Relaxed structures from a DFT study of AlMe2F adsorbed on hydroxylated α-Al2O3(0001), with 15.3 bridging OH per nm²

They can include metastable forms and reference structures, such as a clean host or a free molecule. Learned potentials proposed many of the starting structures, and made any amorphous part.

The free adsorbate (AlC2FH6), relaxed in r2SCAN+rVV10:
10
AlC2FH6
Al 0.265 -0.576 -0.044
C -1.628 -0.445 -0.435
H -2.216 -1.001 0.301
H -1.863 -0.888 -1.407
H -1.995 0.583 -0.437
C 1.443 0.87 0.48
H 0.966 1.551 1.19
H 1.717 1.478 -0.388
H 2.372 0.511 0.925
F 0.938 -2.083 -0.185

A slab (Al50C2FH27O84), relaxed in r2SCAN+rVV10 with the first 35 atoms held:
164
Lattice="12.5758 0 0 -6.2879 10.891 0 0 0 28" pbc="T T F"
Al 0.001 0 5
Al 8.085 1.556 5
Al 3.594 3.112 5
Al -0.897 4.668 5
Al 7.187 6.224 5
Al 2.696 7.78 5
Al -1.796 9.335 5
O 11.002 0.59 5.137
O 1.299 1.069 5.137
O 3.871 1.453 5.137
O 6.511 2.146 5.137
O 9.383 2.625 5.137
O -0.621 3.009 5.137
O 2.019 3.702 5.137
O 4.892 4.181 5.137
O 7.464 4.565 5.137
O -2.472 5.258 5.137
O 0.401 5.737 5.137
O 2.972 6.121 5.137
O 5.612 6.814 5.137
O -4.091 7.293 5.137
O -1.519 7.677 5.137
O 1.121 8.369 5.137
O 3.994 8.848 5.137
O 6.565 9.233 5.137
O -3.37 9.925 5.137
O -0.498 10.404 5.137
O 2.074 10.789 5.137
Al 5.391 1.038 6.002
Al 0.899 2.594 6.002
Al 8.984 4.149 6.002
Al 4.492 5.705 6.002
Al 0.001 7.261 6.002
Al -4.49 8.817 6.002
Al 3.594 10.373 6.002
Al 2.695 0.52 6.281
Al 10.779 2.075 6.279
Al 6.289 3.632 6.283
Al 1.798 5.187 6.28
Al -2.695 6.741 6.282
Al 5.391 8.297 6.282
Al 0.901 9.854 6.28
O 4.276 0.063 7.285
O 6.786 0.555 7.28
O 9.596 0.932 7.275
O -0.219 1.623 7.273
O 2.299 2.114 7.277
O 5.102 2.485 7.284
O 7.868 3.177 7.279
O 10.381 3.672 7.276
O 0.613 4.046 7.277
O 3.378 4.733 7.278
O 5.891 5.225 7.279
O 8.699 5.602 7.279
O -1.114 6.291 7.28
O 1.4 6.782 7.277
O 4.21 7.154 7.278
O 6.972 7.845 7.281
O -3.092 8.345 7.286
O -0.281 8.716 7.282
O 2.48 9.398 7.279
O 4.992 9.893 7.275
O -4.77 10.268 7.284
Al 12.571 0 8.145
Al 8.087 1.554 8.15
Al -1.79 9.335 8.147
Al 3.591 3.114 8.155
Al -0.9 4.668 8.151
Al 7.189 6.223 8.155
Al 2.7 7.775 8.151
Al 5.389 1.04 8.612
Al 0.89 2.604 8.604
Al 8.98 4.15 8.613
Al 4.493 5.701 8.614
Al 0.004 7.258 8.611
Al -4.492 8.82 8.619
Al 3.591 10.368 8.61
O 1.091 0.965 9.438
O 8.362 0.117 9.459
O 11.181 0.473 9.462
O 3.864 1.65 9.481
O 6.699 2.031 9.462
O 9.198 2.517 9.461
O -0.625 3.234 9.459
O 2.208 3.588 9.457
O 4.706 4.064 9.465
O 7.464 4.789 9.465
O -2.288 5.147 9.465
O 0.217 5.63 9.465
O 2.974 6.339 9.463
O 5.799 6.698 9.468
O 8.302 7.19 9.468
O -1.523 7.901 9.455
O 1.312 8.254 9.461
O 3.811 8.739 9.465
O 6.563 9.455 9.461
O -3.175 9.834 9.502
O -0.691 10.306 9.493
Al 2.634 0.536 10.355
Al 10.779 2.071 10.385
Al 6.295 3.627 10.393
Al 1.802 5.177 10.388
Al -2.695 6.737 10.394
Al 5.394 8.292 10.393
Al 0.92 9.847 10.387
Al 12.545 0.012 10.719
Al 8.069 1.575 10.719
Al 3.582 3.124 10.736
Al -0.92 4.685 10.722
Al 7.166 6.241 10.732
Al 2.68 7.79 10.723
Al -1.793 9.326 10.712
O 5.13 2.638 11.543
O -0.25 8.859 11.541
O 6.941 0.437 11.595
H 4.926 0.615 11.61
O 9.606 1.094 11.563
O -0.425 1.542 11.611
O 2.446 1.984 11.55
H 0.314 2.172 11.623
O 7.666 3.092 11.624
O -2.049 3.555 11.602
O 0.622 4.205 11.567
O 3.17 4.642 11.629
O 6.035 5.107 11.603
O 8.71 5.775 11.572
O -1.321 6.207 11.62
O 1.552 6.661 11.61
H -0.566 6.818 11.645
O 4.219 7.317 11.568
O 6.765 7.766 11.627
O -2.937 8.238 11.596
O 2.28 9.314 11.625
O 5.141 9.776 11.611
O -4.762 10.46 11.559
H 8.419 3.705 11.658
H 3.927 5.252 11.661
H 7.515 8.384 11.658
H 3.036 9.926 11.657
O -2.093 10.866 11.788
H 7.296 0.166 12.444
H -1.68 3.281 12.444
H 1.939 6.378 12.442
H 9.777 1.332 12.474
H 2.451 1.793 12.494
H 5.31 2.76 12.476
H 0.781 4.461 12.475
H 6.375 4.823 12.454
H 8.884 6.002 12.485
H 4.39 7.562 12.477
H -2.612 7.986 12.464
H -0.047 8.977 12.468
H 5.524 9.509 12.45
H -4.662 10.765 12.473
Al -2.231 10.864 13.675
F 2.44 0.538 13.873
H 6.224 1.486 13.94
H -1.32 8.378 14.111
C 5.246 1.362 14.414
H 4.752 2.342 14.401
H -3.057 8.522 14.381
C -2.104 9.058 14.463
H 5.44 1.153 15.472
H -1.924 9.175 15.537

A slab (Al50C2FH27O84), relaxed in r2SCAN+rVV10 with the first 35 atoms held:
164
Lattice="12.5758 0 0 -6.2879 10.891 0 0 0 28" pbc="T T F"
Al 0.001 0 5
Al 8.085 1.556 5
Al 3.594 3.112 5
Al -0.897 4.668 5
Al 7.187 6.224 5
Al 2.696 7.78 5
Al -1.796 9.335 5
O 11.002 0.59 5.137
O 1.299 1.069 5.137
O 3.871 1.453 5.137
O 6.511 2.146 5.137
O 9.383 2.625 5.137
O -0.621 3.009 5.137
O 2.019 3.702 5.137
O 4.892 4.181 5.137
O 7.464 4.565 5.137
O -2.472 5.258 5.137
O 0.401 5.737 5.137
O 2.972 6.121 5.137
O 5.612 6.814 5.137
O -4.091 7.293 5.137
O -1.519 7.677 5.137
O 1.121 8.369 5.137
O 3.994 8.848 5.137
O 6.565 9.233 5.137
O -3.37 9.925 5.137
O -0.498 10.404 5.137
O 2.074 10.789 5.137
Al 5.391 1.038 6.002
Al 0.899 2.594 6.002
Al 8.984 4.149 6.002
Al 4.492 5.705 6.002
Al 0.001 7.261 6.002
Al -4.49 8.817 6.002
Al 3.594 10.373 6.002
Al 2.695 0.52 6.28
Al 10.779 2.075 6.279
Al 6.289 3.632 6.282
Al 1.798 5.187 6.28
Al -2.695 6.741 6.282
Al 5.391 8.298 6.282
Al 0.901 9.854 6.28
O 4.276 0.064 7.284
O 6.786 0.555 7.281
O 9.596 0.932 7.276
O -0.219 1.622 7.275
O 2.299 2.114 7.278
O 5.103 2.486 7.281
O 7.868 3.176 7.278
O 10.381 3.671 7.276
O 0.613 4.045 7.276
O 3.378 4.733 7.277
O 5.891 5.226 7.279
O 8.699 5.601 7.277
O -1.114 6.29 7.279
O 1.4 6.782 7.277
O 4.21 7.155 7.278
O 6.971 7.846 7.281
O -3.092 8.345 7.285
O -0.281 8.715 7.279
O 2.48 9.399 7.279
O 4.993 9.893 7.277
O -4.771 10.268 7.284
Al 12.572 0 8.147
Al 8.086 1.554 8.15
Al -1.789 9.335 8.143
Al 3.592 3.114 8.152
Al -0.901 4.667 8.151
Al 7.188 6.224 8.153
Al 2.7 7.776 8.152
Al 5.39 1.039 8.611
Al 0.89 2.603 8.604
Al 8.979 4.148 8.612
Al 4.492 5.703 8.613
Al 0.004 7.257 8.61
Al -4.492 8.82 8.618
Al 3.59 10.369 8.612
O 1.094 0.965 9.443
O -1.524 7.899 9.45
O 8.358 0.117 9.459
O 11.182 0.473 9.464
O 3.871 1.652 9.48
O 6.696 2.035 9.46
O 9.197 2.516 9.462
O -0.626 3.233 9.459
O 2.209 3.59 9.453
O 4.706 4.066 9.464
O 7.462 4.787 9.464
O -2.289 5.144 9.462
O 0.215 5.629 9.463
O 2.973 6.341 9.462
O 5.797 6.7 9.468
O 8.299 7.186 9.461
O 1.31 8.255 9.462
O 3.811 8.74 9.466
O 6.569 9.456 9.47
O -3.179 9.838 9.501
O -0.694 10.3 9.489
Al 2.641 0.541 10.36
Al 10.778 2.07 10.388
Al 6.293 3.627 10.392
Al 1.8 5.18 10.387
Al -2.697 6.731 10.389
Al 5.394 8.293 10.395
Al 0.917 9.847 10.393
Al 12.547 0.014 10.722
Al 8.066 1.574 10.719
Al 3.578 3.127 10.728
Al -0.92 4.684 10.722
Al 7.165 6.24 10.727
Al 2.679 7.793 10.723
Al -1.796 9.317 10.704
O 2.447 1.989 11.546
O -0.258 8.854 11.548
O 6.918 0.445 11.569
H 4.945 0.577 11.63
O 9.602 1.093 11.562
O -0.425 1.542 11.613
H 0.318 2.169 11.627
O 5.118 2.645 11.561
O 7.662 3.091 11.624
O -2.051 3.554 11.601
O 0.622 4.205 11.562
O 3.169 4.646 11.625
O 6.036 5.107 11.605
O 8.706 5.769 11.568
O -1.326 6.206 11.617
O 1.55 6.663 11.607
H -0.575 6.821 11.646
O 4.218 7.319 11.569
O 6.767 7.764 11.627
O -2.954 8.23 11.562
O 2.273 9.314 11.625
O 5.145 9.775 11.614
O -4.76 10.475 11.591
H 8.416 3.704 11.656
H 3.923 5.261 11.655
H 7.521 8.377 11.656
H 3.018 9.937 11.666
O -2.096 10.846 11.788
H -1.685 3.28 12.445
H 6.4 4.831 12.449
H 1.933 6.379 12.44
H 7.17 0.236 12.472
H 9.766 1.322 12.477
H 2.53 1.794 12.489
H 5.261 2.869 12.48
H 0.789 4.445 12.474
H 8.889 5.995 12.48
H 4.385 7.565 12.478
H -2.688 8.004 12.457
H -0.027 8.96 12.47
H 5.53 9.505 12.451
H -4.688 10.842 12.481
Al -2.217 10.741 13.672
F 2.647 0.786 13.906
H 6.069 1.595 13.957
H -1.805 8.17 14.184
H -3.539 8.548 14.213
C 5.674 0.699 14.444
C -2.541 8.947 14.425
H 0.22 10.878 14.51
H 5.457 0.974 15.482
H -2.489 9.056 15.515

A slab (Al50C2FH27O84), relaxed in r2SCAN+rVV10 with the first 35 atoms held:
164
Lattice="12.5758 0 0 -6.2879 10.891 0 0 0 28" pbc="T T F"
Al 0.001 0 5
Al 8.085 1.556 5
Al 3.594 3.112 5
Al -0.897 4.668 5
Al 7.187 6.224 5
Al 2.696 7.78 5
Al -1.796 9.335 5
O 11.002 0.59 5.137
O 1.299 1.069 5.137
O 3.871 1.453 5.137
O 6.511 2.146 5.137
O 9.383 2.625 5.137
O -0.621 3.009 5.137
O 2.019 3.702 5.137
O 4.892 4.181 5.137
O 7.464 4.565 5.137
O -2.472 5.258 5.137
O 0.401 5.737 5.137
O 2.972 6.121 5.137
O 5.612 6.814 5.137
O -4.091 7.293 5.137
O -1.519 7.677 5.137
O 1.121 8.369 5.137
O 3.994 8.848 5.137
O 6.565 9.233 5.137
O -3.37 9.925 5.137
O -0.498 10.404 5.137
O 2.074 10.789 5.137
Al 5.391 1.038 6.002
Al 0.899 2.594 6.002
Al 8.984 4.149 6.002
Al 4.492 5.705 6.002
Al 0.001 7.261 6.002
Al -4.49 8.817 6.002
Al 3.594 10.373 6.002
Al 2.695 0.52 6.28
Al 10.779 2.075 6.28
Al 6.29 3.632 6.283
Al 1.798 5.188 6.28
Al -2.695 6.741 6.282
Al 5.39 8.297 6.282
Al 0.901 9.854 6.28
O 4.275 0.064 7.283
O 6.787 0.557 7.28
O 9.596 0.932 7.278
O -0.218 1.622 7.275
O 2.299 2.114 7.278
O 5.103 2.485 7.284
O 7.868 3.177 7.28
O 10.381 3.671 7.277
O 0.614 4.045 7.278
O 3.378 4.732 7.278
O 5.892 5.225 7.279
O 8.7 5.603 7.28
O -1.113 6.29 7.279
O 1.4 6.782 7.277
O 4.21 7.155 7.279
O 6.973 7.845 7.281
O -3.093 8.344 7.283
O -0.281 8.715 7.28
O 2.48 9.399 7.279
O 4.992 9.894 7.274
O -4.77 10.269 7.284
Al -1.79 9.334 8.142
Al 6.283 10.889 8.145
Al 8.087 1.554 8.154
Al 3.591 3.114 8.151
Al -0.9 4.669 8.152
Al 7.189 6.223 8.156
Al 2.699 7.776 8.153
Al 5.391 1.038 8.611
Al 0.89 2.603 8.604
Al 8.981 4.149 8.614
Al 4.493 5.703 8.614
Al 0.004 7.258 8.612
Al -4.492 8.819 8.617
Al 3.587 10.37 8.613
O 1.097 0.968 9.446
O -1.53 7.895 9.447
O 8.358 0.117 9.465
O 11.182 0.476 9.464
O 3.864 1.652 9.481
O 6.698 2.031 9.464
O 9.197 2.517 9.464
O -0.624 3.233 9.462
O 2.208 3.587 9.462
O 4.707 4.065 9.462
O 7.466 4.79 9.466
O -2.289 5.146 9.466
O 0.218 5.628 9.464
O 2.975 6.338 9.464
O 5.801 6.699 9.468
O 8.303 7.194 9.474
O 1.313 8.254 9.46
O 3.813 8.739 9.464
O 6.561 9.456 9.456
O -3.172 9.828 9.495
O -0.692 10.306 9.485
Al 2.648 0.53 10.354
Al 10.777 2.073 10.389
Al 6.297 3.627 10.392
Al 1.803 5.181 10.393
Al -2.694 6.737 10.401
Al 5.395 8.294 10.391
Al 0.915 9.843 10.405
Al 12.544 0.017 10.716
Al 8.065 1.57 10.727
Al 3.585 3.132 10.725
Al -0.919 4.686 10.721
Al 7.165 6.24 10.732
Al 2.68 7.794 10.724
Al -1.787 9.317 10.699
O 5.126 2.638 11.538
O -0.252 8.86 11.528
O -4.753 10.448 11.525
O 6.932 0.439 11.607
H 4.907 0.621 11.606
O 9.606 1.096 11.565
O -0.422 1.542 11.618
O 2.446 1.99 11.567
H 0.315 2.175 11.627
O 7.664 3.092 11.626
O -2.05 3.557 11.601
O 0.62 4.207 11.574
O 3.171 4.64 11.631
O 6.035 5.106 11.602
O 8.709 5.78 11.577
O -1.317 6.209 11.617
O 1.552 6.662 11.603
H -0.566 6.827 11.647
O 4.221 7.32 11.567
O 6.767 7.766 11.628
O -2.916 8.243 11.633
H 7.523 8.376 11.649
O 2.288 9.318 11.623
O 5.148 9.778 11.611
H 8.419 3.703 11.66
H 3.924 5.255 11.667
H 3.042 9.93 11.65
O -2.118 10.873 11.765
H -1.687 3.288 12.448
H 7.268 0.147 12.458
H 9.773 1.325 12.479
H 2.55 1.853 12.509
H 5.301 2.766 12.471
H 0.766 4.496 12.475
H 6.377 4.822 12.453
H 8.874 6.034 12.485
H 1.912 6.407 12.455
H 4.386 7.565 12.477
H -2.512 7.986 12.47
H -0.199 8.982 12.482
H 5.522 9.508 12.454
H -4.621 10.615 12.463
Al -2.194 10.756 13.656
F -1.32 9.319 13.941
H 6.015 1.629 14.002
H -4.509 9.585 14.16
H 1.532 0.445 14.264
H 4.436 2.367 14.312
C 5.014 1.438 14.404
C -4.017 10.535 14.398
H 5.142 1.284 15.481
H -3.837 10.508 15.48

The free adsorbate (AlC2FH6), relaxed in r2SCAN+rVV10:
10
AlC2FH6
Al -0.572 0.189 -0.198
C 0.774 1.57 -0.011
H 0.335 2.555 0.162
H 1.374 1.648 -0.923
H 1.474 1.361 0.802
C -0.352 -1.702 0.162
H -0.874 -1.982 1.081
H 0.693 -1.993 0.284
H -0.784 -2.314 -0.633
F -2.068 0.668 -0.724
